Relaxed structures from a DFT study of F on S's site in free-standing monolayer 1T-SnS2

They can include metastable forms and reference structures, such as a clean host or a free molecule. Learned potentials proposed many of the starting structures, and made any amorphous part.

A slab (FS71Sn36, charge -2, net moment 1 μB), relaxed in r2SCAN+rVV10:
108
Lattice="21.931 0 0 -10.9655 18.9928 0 0 0 19" pbc="T T F"
S 1.845 1.054 7.782
S -7.293 16.841 7.844
S 5.53 1.069 7.85
S 9.159 1.071 7.931
S 7.34 4.232 7.934
S 3.707 4.265 7.885
S -5.48 13.694 7.929
S 12.801 13.687 7.922
S 10.955 16.818 7.866
S -3.631 16.87 7.898
S 12.816 1.069 8.007
S 20.091 1.051 8.048
S 10.988 4.231 8.001
S 5.466 7.403 7.993
S 9.151 7.4 7.994
S 12.807 7.381 8.044
S -3.65 10.525 8.016
S -0.014 10.54 8.016
S 3.65 10.539 8.014
S 10.963 10.532 7.989
S 14.627 10.525 8.001
S 7.304 10.553 8.005
S -1.812 13.707 7.962
S 1.829 13.716 7.984
S 5.489 13.726 8.005
S 9.117 13.726 7.978
S 0.016 16.875 7.958
S 3.655 16.9 8.002
S 7.307 16.913 8.03
S 16.447 1.096 8.087
S 0.004 4.241 8.061
S 14.658 4.222 8.112
S -1.858 7.371 8.101
S 1.802 7.377 8.05
S 16.47 7.357 8.117
S 18.315 4.201 8.291
Sn -10.934 18.961 9.235
Sn 1.873 3.158 9.251
Sn -9.129 15.82 9.336
Sn -7.292 18.985 9.268
Sn 10.973 0.003 9.43
Sn 5.496 3.164 9.352
Sn 9.139 3.167 9.421
Sn 7.305 6.333 9.44
Sn -7.309 12.663 9.416
Sn -3.652 12.656 9.435
Sn 10.963 12.668 9.427
Sn -5.474 15.822 9.35
Sn -1.82 15.825 9.402
Sn 1.836 15.83 9.445
Sn 9.142 15.852 9.443
Sn -3.645 18.99 9.355
Sn 14.634 0.009 9.503
Sn 18.293 0.04 9.549
Sn 12.787 3.168 9.502
Sn 3.639 6.318 9.465
Sn 10.964 6.335 9.483
Sn -5.486 9.503 9.507
Sn -1.827 9.482 9.518
Sn 1.822 9.49 9.491
Sn 5.479 9.491 9.477
Sn 9.135 9.5 9.463
Sn 12.791 9.498 9.481
Sn 0.003 12.656 9.453
Sn 3.655 12.663 9.468
Sn 7.314 12.671 9.468
Sn 5.487 15.838 9.474
Sn -0.023 6.298 9.568
Sn 14.623 6.331 9.574
Sn 16.446 3.161 9.653
Sn -3.65 6.337 9.662
Sn -1.821 3.161 9.919
F 0.551 1.794 10.375
S -9.136 17.965 10.744
S 3.635 2.093 10.754
S 7.284 2.097 10.841
S -7.314 14.808 10.832
S -5.488 17.939 10.792
S 10.915 2.107 10.919
S 1.856 5.141 10.922
S 5.48 5.233 10.883
S 9.122 5.259 10.915
S 7.315 8.442 10.93
S 10.949 8.455 10.943
S -1.823 11.63 10.935
S 1.83 11.62 10.938
S 5.494 11.605 10.94
S 9.143 11.61 10.923
S 12.798 11.633 10.908
S -5.505 11.656 10.921
S -3.664 14.801 10.862
S -0.009 14.782 10.898
S 3.648 14.771 10.929
S 7.342 14.781 10.934
S 10.999 14.801 10.865
S -1.852 17.931 10.862
S 1.813 17.923 10.926
S 9.268 17.981 10.903
S 14.53 2.099 11.009
S 12.743 5.278 10.989
S 3.669 8.417 10.951
S -3.691 8.527 11.019
S 0.037 8.477 10.983
S 14.592 8.486 10.99
S 5.473 17.889 10.965
S 16.403 5.3 11.106
S 17.995 1.944 11.208
S -1.824 5.598 11.218

A slab (FS71Sn36, charge -2, net moment 1 μB), relaxed in r2SCAN+rVV10:
108
Lattice="21.931 0 0 -10.9655 18.9928 0 0 0 19" pbc="T T F"
S 1.844 1.032 7.792
S 5.529 1.055 7.868
S 7.335 4.231 7.945
S 3.712 4.263 7.884
S -7.301 16.835 7.868
S 10.958 16.809 7.893
S -3.628 16.87 7.923
S 9.157 1.053 7.951
S 12.814 1.056 8.026
S 0.001 4.236 8.049
S 10.991 4.23 8.015
S 1.803 7.373 8.046
S 5.466 7.39 8.001
S 9.151 7.392 8.011
S -3.658 10.53 8.022
S -0.011 10.546 8.021
S 3.647 10.542 8.027
S 10.954 10.534 8.012
S 14.626 10.53 8.016
S 7.309 10.555 8.026
S -5.485 13.684 7.952
S -1.814 13.704 7.982
S 1.828 13.706 8.005
S 5.49 13.718 8.032
S 9.115 13.708 8.009
S 12.799 13.679 7.952
S 0.01 16.874 7.982
S 3.659 16.896 8.026
S 20.091 1.034 8.056
S 16.444 1.08 8.098
S 14.65 4.218 8.116
S -1.861 7.366 8.092
S 12.8 7.37 8.055
S 16.465 7.355 8.115
S 7.302 16.903 8.055
S 18.315 4.197 8.284
Sn 1.871 3.151 9.242
Sn -10.937 18.952 9.254
Sn -7.296 18.978 9.286
Sn 5.493 3.159 9.36
Sn 9.137 3.161 9.437
Sn 14.62 12.659 9.441
Sn -9.131 15.814 9.367
Sn -5.476 15.818 9.378
Sn -1.822 15.82 9.427
Sn -3.647 18.984 9.376
Sn 14.634 0.003 9.522
Sn 12.786 3.163 9.514
Sn 3.635 6.313 9.463
Sn 7.304 6.327 9.451
Sn 10.963 6.33 9.497
Sn -1.829 9.48 9.516
Sn 1.82 9.485 9.494
Sn 5.477 9.485 9.492
Sn 9.133 9.494 9.485
Sn 12.789 9.494 9.499
Sn 16.443 9.5 9.514
Sn -3.654 12.653 9.451
Sn 0.001 12.652 9.468
Sn 3.654 12.658 9.49
Sn 7.312 12.664 9.497
Sn 10.962 12.661 9.458
Sn 1.834 15.825 9.471
Sn 5.486 15.831 9.502
Sn 9.141 15.842 9.473
Sn 0.007 18.99 9.452
Sn 18.295 0.033 9.564
Sn -3.653 6.334 9.65
Sn -0.026 6.294 9.555
Sn 14.622 6.327 9.577
Sn 16.446 3.157 9.653
Sn -1.819 3.158 9.907
F 0.541 1.788 10.375
S 3.63 2.09 10.761
S -5.49 17.948 10.816
S -9.14 17.966 10.766
S 7.275 2.09 10.856
S 10.92 2.1 10.937
S 1.851 5.142 10.914
S 5.473 5.233 10.887
S 9.121 5.263 10.928
S 7.315 8.428 10.947
S -5.507 11.65 10.936
S -1.823 11.628 10.946
S 9.14 11.603 10.95
S 12.8 11.633 10.933
S -7.32 14.797 10.861
S -3.659 14.79 10.887
S -0.014 14.77 10.921
S 11.002 14.791 10.898
S -1.854 17.933 10.884
S 1.815 17.929 10.948
S 9.267 17.985 10.925
S 14.533 2.095 11.019
S 12.744 5.277 10.997
S 3.658 8.402 10.956
S 10.944 8.441 10.961
S -3.695 8.516 11.017
S 0.037 8.464 10.979
S 14.599 8.476 11
S 1.826 11.612 10.95
S 5.491 11.604 10.962
S 3.651 14.76 10.955
S 7.334 14.769 10.964
S 5.474 17.891 10.985
S 16.407 5.301 11.102
S 18.004 1.946 11.208
S -1.828 5.592 11.202

A slab (FS71Sn36, charge -2, net moment 1 μB), relaxed in r2SCAN+rVV10:
108
Lattice="21.931 0 0 -10.9655 18.9928 0 0 0 19" pbc="T T F"
S 0.001 4.245 7.795
S 3.723 4.25 7.893
S 18.212 4.25 7.892
S -1.858 7.424 7.876
S 1.86 7.425 7.877
S 0.003 10.578 7.933
S 5.467 1.042 8.05
S 16.467 1.041 8.05
S 9.129 1.058 8.029
S 12.805 1.059 8.029
S 7.318 4.201 8.007
S 10.968 4.216 8.027
S 14.614 4.201 8.006
S 5.507 7.408 7.953
S 9.158 7.392 8.012
S 12.776 7.391 8.011
S 16.427 7.409 7.953
S -3.672 10.563 7.958
S 3.674 10.562 7.958
S 7.329 10.565 8.017
S 14.607 10.565 8.016
S -5.497 13.73 8.024
S -1.824 13.734 7.987
S 1.827 13.733 7.987
S 5.5 13.731 8.025
S -3.663 16.875 8.024
S 0.001 16.883 8.007
S 3.668 16.875 8.024
S 1.845 1.053 8.055
S 20.089 1.053 8.055
S 10.966 10.561 8.054
S 9.154 13.747 8.113
S 12.781 13.747 8.113
S -7.335 16.863 8.093
S 7.338 16.863 8.093
S 10.968 16.932 8.284
Sn -1.841 3.211 9.252
Sn 1.844 3.211 9.251
Sn 0.001 6.35 9.293
Sn -3.657 6.343 9.369
Sn 3.66 6.343 9.37
Sn -5.48 9.497 9.443
Sn -1.827 9.507 9.386
Sn 1.83 9.506 9.387
Sn 5.484 9.497 9.444
Sn 0.002 12.67 9.435
Sn 7.303 -0.001 9.497
Sn 10.967 0 9.49
Sn 14.631 0 9.497
Sn 5.465 3.158 9.47
Sn 9.132 3.166 9.494
Sn 12.802 3.166 9.494
Sn 16.469 3.159 9.469
Sn 7.31 6.327 9.457
Sn 10.967 6.328 9.486
Sn 14.624 6.327 9.456
Sn 9.141 9.494 9.498
Sn 12.794 9.494 9.497
Sn -7.305 12.656 9.512
Sn -3.658 12.668 9.456
Sn 3.662 12.668 9.457
Sn 7.309 12.656 9.513
Sn -5.493 15.835 9.518
Sn -1.83 15.834 9.472
Sn 1.834 15.834 9.472
Sn 5.497 15.836 9.518
Sn 10.968 12.665 9.574
Sn -9.13 15.829 9.65
Sn 9.134 15.829 9.65
Sn -7.35 18.99 9.559
Sn 7.353 18.99 9.559
Sn 0.002 0.015 9.91
F 0 2.739 10.378
S -1.802 5.259 10.77
S 1.804 5.259 10.77
S 0.003 8.432 10.825
S 3.553 2.198 10.92
S 18.382 2.199 10.92
S 5.445 5.29 10.896
S 9.139 5.28 10.95
S 12.795 5.279 10.949
S 16.489 5.291 10.896
S -3.63 8.421 10.866
S 3.632 8.421 10.866
S 7.292 8.437 10.933
S 14.645 8.437 10.933
S -5.456 11.567 10.939
S -1.809 11.589 10.893
S 1.813 11.588 10.893
S 5.46 11.568 10.94
S -3.636 14.77 10.949
S 0.001 14.764 10.925
S 3.641 14.77 10.949
S 7.291 2.133 10.96
S 10.968 2.122 10.961
S 14.642 2.133 10.959
S 10.967 8.424 10.961
S 9.118 11.566 10.997
S 12.817 11.567 10.996
S -7.258 14.702 11.016
S 7.261 14.703 11.016
S -1.82 17.934 10.953
S 1.823 17.936 10.953
S -5.437 17.954 10.981
S 5.441 17.954 10.981
S 10.968 14.725 11.1
S -8.857 17.779 11.205
S 8.86 17.779 11.205

A slab (FS71Sn36, net moment 1 μB), relaxed in HSE06:
108
Lattice="21.9573 0 0 -10.9787 19.0156 0 0 0 19" pbc="T T F"
S 0 4.269 7.941
S 3.718 4.265 8.015
S 18.239 4.265 8.013
S -1.846 7.43 8.042
S 1.846 7.43 8.042
S 1.863 1.09 8.061
S 5.484 1.056 8.134
S 16.473 1.056 8.133
S 20.094 1.09 8.06
S 7.329 4.225 8.132
S 14.628 4.225 8.132
S 5.511 7.414 8.1
S 9.155 7.396 8.143
S 12.802 7.396 8.143
S 16.446 7.414 8.099
S -3.669 10.58 8.112
S 0 10.588 8.096
S 3.669 10.58 8.112
S 7.325 10.564 8.138
S 14.632 10.564 8.139
S -5.489 13.737 8.139
S -1.831 13.748 8.133
S 1.831 13.748 8.133
S 5.489 13.737 8.138
S 10.979 16.82 8.116
S -7.32 16.89 8.132
S -3.659 16.906 8.143
S 0 16.914 8.15
S 3.659 16.906 8.143
S 7.32 16.889 8.131
S 9.149 1.062 8.158
S 12.808 1.062 8.157
S 10.978 4.224 8.156
S 10.979 10.561 8.153
S 9.148 13.721 8.153
S 12.81 13.721 8.154
Sn -1.848 3.225 9.35
Sn 1.847 3.224 9.352
Sn 0 6.367 9.444
Sn -3.664 6.353 9.503
Sn 3.664 6.353 9.503
Sn -1.83 9.523 9.533
Sn 1.83 9.523 9.534
Sn 10.979 18.915 9.519
Sn 3.64 -0.001 9.575
Sn 7.312 0.003 9.598
Sn 10.979 0.004 9.609
Sn 14.645 0.003 9.597
Sn 18.317 -0.001 9.574
Sn 5.476 3.171 9.559
Sn 9.144 3.172 9.605
Sn 12.813 3.172 9.604
Sn 16.481 3.171 9.558
Sn 7.318 6.338 9.575
Sn 10.979 6.336 9.601
Sn 14.639 6.338 9.575
Sn -5.489 9.51 9.57
Sn 5.489 9.51 9.57
Sn 9.149 9.505 9.599
Sn 12.809 9.505 9.599
Sn -7.314 12.668 9.596
Sn -3.661 12.685 9.579
Sn 0 12.688 9.572
Sn 3.661 12.685 9.579
Sn 7.314 12.668 9.596
Sn 10.979 12.67 9.61
Sn -9.134 15.825 9.607
Sn 9.134 15.825 9.607
Sn -5.492 15.852 9.59
Sn -1.831 15.854 9.595
Sn 1.831 15.854 9.594
Sn 5.493 15.852 9.589
F 0.001 2.548 10.397
S -1.79 5.24 10.884
S 1.79 5.241 10.885
S 7.285 2.127 11.04
S 14.673 2.127 11.04
S 3.543 2.164 10.957
S 18.414 2.164 10.955
S 5.456 5.285 10.994
S 9.137 5.285 11.046
S 12.82 5.285 11.046
S 16.501 5.284 10.993
S -3.637 8.431 10.987
S 0 8.432 10.957
S 3.637 8.431 10.988
S 7.305 8.443 11.032
S 14.653 8.443 11.032
S -5.475 11.604 11.035
S -1.826 11.612 11.014
S 1.826 11.612 11.013
S 5.475 11.605 11.034
S -7.305 14.771 11.049
S -3.66 14.792 11.04
S 0 14.79 11.038
S 3.66 14.792 11.039
S 7.305 14.771 11.048
S -5.498 17.974 11.035
S 5.499 17.975 11.034
S 10.979 2.118 11.057
S 10.979 8.445 11.051
S 9.144 11.607 11.053
S 12.813 11.607 11.054
S 10.979 14.78 11.055
S -9.077 17.91 11.059
S 9.076 17.91 11.058
S -1.833 17.964 11.051
S 1.833 17.964 11.051

A slab (FS71Sn36, net moment 1 μB), relaxed in HSE06:
108
Lattice="21.9573 0 0 -10.9787 19.0156 0 0 0 19" pbc="T T F"
S 1.866 1.036 7.944
S 5.525 1.052 8.034
S 3.718 4.254 8.009
S 10.984 16.838 8.009
S -7.298 16.874 8.035
S 20.142 1.014 8.064
S 9.166 1.056 8.093
S 12.813 1.053 8.12
S 16.461 1.064 8.123
S 0.044 4.235 8.064
S 7.343 4.233 8.081
S 10.982 4.229 8.114
S 14.63 4.229 8.136
S 18.23 4.265 8.111
S -1.84 7.398 8.123
S 1.825 7.388 8.124
S 5.49 7.402 8.112
S 9.151 7.399 8.115
S 12.808 7.396 8.126
S 16.461 7.401 8.137
S -3.654 10.562 8.121
S 0.002 10.562 8.126
S 3.663 10.561 8.136
S 7.316 10.566 8.129
S 10.977 10.561 8.115
S 14.638 10.56 8.115
S -5.48 13.72 8.094
S -1.819 13.725 8.114
S 1.839 13.728 8.128
S 5.494 13.733 8.136
S 9.144 13.73 8.112
S 12.815 13.709 8.082
S -3.641 16.892 8.081
S 0.013 16.897 8.113
S 3.663 16.902 8.125
S 7.323 16.91 8.123
Sn 1.886 3.157 9.355
Sn -10.939 18.973 9.354
Sn -7.294 19.002 9.442
Sn 5.504 3.166 9.494
Sn 9.15 3.168 9.549
Sn 20.039 3.221 9.522
Sn 3.655 6.327 9.547
Sn -7.317 12.677 9.55
Sn -9.138 15.836 9.494
Sn -5.476 15.839 9.521
Sn 9.157 15.856 9.547
Sn -3.646 19.009 9.52
Sn 14.645 0 9.575
Sn 18.307 0.016 9.57
Sn 12.798 3.169 9.575
Sn 16.442 3.167 9.597
Sn -0.009 6.322 9.57
Sn 7.319 6.338 9.552
Sn 10.976 6.34 9.571
Sn 14.632 6.343 9.588
Sn -3.671 6.363 9.598
Sn -5.494 9.517 9.576
Sn -1.827 9.502 9.576
Sn 1.829 9.501 9.582
Sn 5.489 9.502 9.58
Sn 9.147 9.509 9.571
Sn 12.806 9.51 9.571
Sn -3.653 12.672 9.561
Sn 0.006 12.672 9.575
Sn 3.663 12.675 9.586
Sn 7.324 12.68 9.58
Sn 10.979 12.678 9.552
Sn -1.82 15.841 9.554
Sn 1.838 15.844 9.574
Sn 5.495 15.851 9.581
Sn 0.008 19.013 9.559
F 0.376 1.896 10.4
S 3.608 2.1 10.883
S -9.163 18.011 10.883
S -5.502 17.967 10.948
S 7.295 2.105 10.973
S 10.957 2.109 11.014
S 14.611 2.11 11.033
S 1.82 5.161 10.953
S 5.479 5.256 10.979
S 9.136 5.276 11.007
S 12.792 5.287 11.029
S 16.455 5.29 11.042
S 0.01 8.44 11.023
S 3.658 8.418 11.023
S 7.318 8.441 11.019
S -3.671 8.476 11.034
S 10.973 8.455 11.021
S 14.626 8.463 11.03
S -5.497 11.641 11.015
S -1.828 11.621 11.022
S 1.834 11.618 11.031
S 5.495 11.618 11.033
S 9.157 11.627 11.02
S 12.807 11.635 11.008
S -7.324 14.816 10.974
S -3.663 14.796 10.997
S 0.001 14.79 11.018
S 3.664 14.788 11.031
S 7.347 14.808 11.023
S 10.997 14.812 10.979
S -1.837 17.96 10.996
S 1.831 17.958 11.021
S 5.504 17.957 11.023
S 9.249 18.029 10.953
S 18.213 2.073 11.056
S -1.838 5.375 11.056

A slab (FS71Sn36, charge -1), relaxed in HSE06:
108
Lattice="21.9573 0 0 -10.9787 19.0156 0 0 0 19" pbc="T T F"
S 1.805 1.07 7.96
S 20.16 1.073 7.961
S 0.001 4.187 7.962
S 3.72 4.26 7.99
S 18.235 4.262 7.98
S 10.98 16.837 7.995
S 5.525 1.069 8.07
S 9.139 1.065 8.121
S 12.819 1.065 8.119
S 16.435 1.069 8.066
S 7.335 4.212 8.102
S 10.977 4.229 8.125
S 14.619 4.212 8.093
S -1.858 7.418 8.068
S 1.859 7.416 8.074
S 5.485 7.416 8.105
S 9.165 7.407 8.127
S 12.789 7.407 8.121
S 16.47 7.418 8.094
S 3.662 10.549 8.128
S 10.977 10.545 8.127
S -3.66 10.551 8.121
S 0.001 10.567 8.119
S 7.321 10.563 8.134
S 14.635 10.564 8.125
S -5.501 13.738 8.122
S -1.814 13.741 8.129
S 1.817 13.741 8.131
S 5.503 13.738 8.127
S 9.129 13.728 8.105
S 12.828 13.727 8.102
S -7.312 16.865 8.072
S -3.655 16.9 8.117
S 0.001 16.885 8.128
S 3.658 16.899 8.116
S 7.315 16.866 8.073
Sn 1.881 3.194 9.314
Sn 20.07 3.201 9.307
Sn 10.982 18.966 9.324
Sn 18.297 0 9.496
Sn 5.495 3.167 9.521
Sn 16.46 3.169 9.511
Sn -3.663 6.345 9.513
Sn 0 6.339 9.497
Sn 3.661 6.341 9.523
Sn -9.145 15.843 9.522
Sn 9.148 15.845 9.525
Sn -7.315 19.013 9.497
Sn 10.979 -0.001 9.58
Sn 14.64 -0.002 9.558
Sn 9.15 3.17 9.575
Sn 12.807 3.17 9.571
Sn 7.319 6.338 9.567
Sn 10.979 6.339 9.58
Sn 14.637 6.339 9.557
Sn -5.491 9.509 9.572
Sn -1.828 9.507 9.561
Sn 1.828 9.507 9.566
Sn 5.491 9.507 9.582
Sn 9.149 9.508 9.587
Sn 12.808 9.508 9.58
Sn -7.319 12.677 9.575
Sn -3.658 12.677 9.581
Sn 0 12.677 9.583
Sn 3.66 12.677 9.586
Sn 7.321 12.677 9.581
Sn 10.979 12.678 9.566
Sn -5.487 15.847 9.562
Sn -1.828 15.846 9.582
Sn 1.83 15.846 9.582
Sn 5.489 15.849 9.564
Sn -3.659 19.013 9.561
F 0.018 2.091 10.289
S 3.555 2.158 10.908
S 18.401 2.163 10.903
S -1.822 5.166 10.903
S 1.816 5.161 10.908
S -9.238 18.028 10.911
S 9.244 18.032 10.911
S 7.288 2.112 11.008
S 10.98 2.132 11.033
S 14.671 2.115 11.002
S 5.444 5.253 10.988
S 9.156 5.273 11.03
S 12.804 5.273 11.026
S 16.513 5.256 10.977
S -3.645 8.421 11.004
S -0.002 8.438 10.999
S 3.642 8.42 11.012
S 7.315 8.459 11.035
S 10.981 8.451 11.036
S 14.644 8.46 11.026
S -5.505 11.61 11.033
S -1.816 11.601 11.031
S 1.815 11.601 11.033
S 5.506 11.611 11.04
S 9.14 11.621 11.035
S 12.82 11.62 11.03
S -7.334 14.818 11.009
S -3.668 14.811 11.031
S 0.001 14.79 11.036
S 3.669 14.813 11.032
S 7.337 14.821 11.012
S 10.981 14.843 10.989
S -5.497 17.964 10.999
S -1.852 17.957 11.03
S 1.855 17.958 11.028
S 5.499 17.967 10.997

A slab (FS71Sn36, charge +1), relaxed in rev-vdW-DF2:
108
Lattice="22.0974 0 0 -11.0487 19.1369 0 0 0 19" pbc="T T F"
S 1.838 1.066 7.941
S 20.264 1.068 7.943
S 0.001 4.249 7.941
S 3.736 4.283 7.944
S 18.357 4.286 7.94
S 11.049 16.944 7.94
S 5.533 1.065 8.03
S 16.567 1.065 8.03
S 7.381 4.255 8.048
S 14.715 4.255 8.047
S -1.846 7.449 8.029
S 1.846 7.449 8.028
S 5.535 7.455 8.046
S 16.563 7.455 8.046
S 9.201 13.806 8.047
S 12.896 13.805 8.046
S -7.362 17.004 8.029
S 7.364 17.005 8.03
S 9.21 1.064 8.077
S 12.889 1.064 8.077
S 11.049 4.253 8.072
S 9.212 7.445 8.065
S 12.885 7.445 8.064
S -3.684 10.634 8.075
S 0.001 10.635 8.073
S 3.685 10.634 8.076
S 7.366 10.632 8.071
S 11.049 10.626 8.064
S 14.732 10.632 8.071
S -5.523 13.819 8.075
S -1.84 13.822 8.087
S 1.842 13.822 8.088
S 5.525 13.82 8.076
S -3.68 17.01 8.073
S 0.001 17.011 8.088
S 3.682 17.01 8.074
Sn 1.89 3.218 9.317
Sn 20.201 3.225 9.308
Sn 11.052 19.071 9.307
Sn 5.534 3.194 9.501
Sn 16.562 3.194 9.5
Sn 0.001 6.396 9.487
Sn 3.691 6.385 9.498
Sn 7.371 6.382 9.537
Sn 14.726 6.383 9.536
Sn 18.405 6.388 9.499
Sn -1.841 9.575 9.549
Sn 1.842 9.575 9.549
Sn 11.049 12.751 9.536
Sn -5.519 15.945 9.55
Sn 9.206 15.936 9.5
Sn 12.893 15.935 9.499
Sn -7.351 19.129 9.488
Sn 7.353 19.13 9.489
Sn 7.371 -0.002 9.551
Sn 11.049 -0.001 9.57
Sn 14.728 -0.002 9.551
Sn 9.21 3.192 9.556
Sn 12.888 3.192 9.555
Sn 11.049 6.38 9.554
Sn -5.527 9.57 9.554
Sn 5.527 9.569 9.554
Sn 9.208 9.568 9.554
Sn 12.889 9.568 9.554
Sn -7.366 12.754 9.555
Sn -3.681 12.759 9.568
Sn 0.001 12.761 9.572
Sn 3.683 12.759 9.569
Sn 7.367 12.755 9.555
Sn -1.839 15.947 9.573
Sn 1.841 15.947 9.573
Sn 5.521 15.945 9.551
F 0.013 2.136 10.297
S 3.574 2.14 10.924
S 18.526 2.143 10.921
S -1.8 5.216 10.921
S 1.799 5.216 10.923
S -9.274 18.16 10.922
S 9.277 18.162 10.921
S 7.328 2.13 11.024
S 11.049 2.129 11.048
S 14.77 2.13 11.024
S 5.496 5.301 10.995
S 9.197 5.315 11.037
S 12.901 5.315 11.036
S 16.601 5.301 10.994
S -3.667 8.472 11.023
S 0 8.473 11.017
S 3.667 8.471 11.022
S 7.36 8.497 11.036
S 11.049 8.506 11.04
S 14.738 8.497 11.035
S -5.526 11.694 11.047
S 5.527 11.694 11.047
S 9.212 11.704 11.036
S 12.886 11.704 11.036
S -7.386 14.915 11.023
S 7.388 14.916 11.024
S 11.05 14.916 10.994
S -5.552 18.09 11.018
S 5.554 18.091 11.018
S -1.841 11.685 11.05
S 1.842 11.685 11.051
S -3.691 14.89 11.051
S 0.001 14.885 11.06
S 3.693 14.89 11.052
S -1.85 18.079 11.052
S 1.852 18.08 11.052

A slab (FS71Sn36, net moment 1 μB), relaxed in r2SCAN+rVV10:
108
Lattice="21.931 0 0 -10.9655 18.9928 0 0 0 19" pbc="T T F"
S 1.816 1.062 7.956
S 20.125 1.064 7.957
S 0.004 4.197 7.959
S 3.714 4.25 7.971
S 18.226 4.25 7.973
S 10.971 16.819 7.971
S 7.312 16.861 8.05
S 5.506 1.06 8.052
S 9.138 1.057 8.099
S 12.802 1.058 8.098
S 16.434 1.061 8.051
S 7.329 4.213 8.074
S 10.97 4.22 8.098
S 14.61 4.214 8.075
S -1.839 7.396 8.056
S 1.847 7.396 8.053
S 5.489 7.399 8.074
S 9.153 7.39 8.093
S 12.788 7.39 8.095
S 16.45 7.4 8.078
S -3.652 10.543 8.104
S 3.66 10.543 8.098
S 7.315 10.549 8.097
S 10.97 10.537 8.093
S 14.625 10.549 8.102
S 0.003 10.55 8.098
S -5.484 13.715 8.102
S -1.817 13.718 8.11
S 1.824 13.718 8.107
S 5.493 13.716 8.097
S 9.131 13.705 8.073
S 12.81 13.705 8.076
S -7.302 16.86 8.053
S -3.649 16.878 8.097
S 0.003 16.872 8.108
S 3.657 16.879 8.093
Sn 1.88 3.189 9.322
Sn 20.059 3.19 9.323
Sn 10.971 18.938 9.323
Sn 5.494 3.165 9.51
Sn 16.446 3.165 9.511
Sn -3.655 6.333 9.514
Sn 0.005 6.335 9.496
Sn 3.664 6.333 9.511
Sn 7.317 6.33 9.547
Sn 14.623 6.33 9.55
Sn 10.97 12.657 9.548
Sn -9.132 15.819 9.511
Sn 9.141 15.819 9.508
Sn -7.299 18.986 9.493
Sn 7.309 18.987 9.491
Sn 9.143 3.165 9.562
Sn 12.796 3.165 9.563
Sn 10.97 6.329 9.565
Sn -5.48 9.494 9.567
Sn -1.822 9.495 9.559
Sn 1.831 9.496 9.555
Sn 5.489 9.494 9.562
Sn 9.143 9.494 9.564
Sn 12.797 9.494 9.566
Sn -7.307 12.658 9.566
Sn -3.65 12.659 9.577
Sn 0.004 12.66 9.577
Sn 3.659 12.66 9.571
Sn 7.315 12.658 9.561
Sn -5.476 15.825 9.557
Sn -1.822 15.824 9.576
Sn 1.831 15.824 9.573
Sn 5.485 15.825 9.552
Sn -3.649 18.988 9.555
Sn 0.005 18.99 9.572
Sn 3.658 18.989 9.553
F 0.007 2.102 10.287
S 3.553 2.136 10.918
S 18.388 2.136 10.918
S -1.793 5.164 10.92
S 1.804 5.164 10.919
S -9.212 18.015 10.918
S 9.221 18.014 10.917
S 7.28 2.11 11.012
S 10.97 2.118 11.036
S 14.66 2.109 11.012
S 5.452 5.253 10.987
S 9.139 5.269 11.028
S 12.8 5.269 11.029
S 16.488 5.252 10.99
S -3.635 8.407 11.017
S 0.005 8.414 11.008
S 3.644 8.408 11.012
S 7.31 8.439 11.027
S 10.969 8.439 11.032
S 14.629 8.438 11.031
S -5.488 11.599 11.041
S -1.816 11.59 11.04
S 1.826 11.59 11.037
S 5.496 11.6 11.035
S 9.139 11.609 11.027
S 12.799 11.609 11.03
S -7.326 14.8 11.014
S -3.66 14.783 11.039
S 0.005 14.77 11.044
S 3.67 14.783 11.034
S 7.333 14.8 11.01
S 10.969 14.811 10.987
S -5.499 17.948 11.006
S -1.839 17.937 11.037
S 1.848 17.937 11.035
S 5.508 17.947 11.003
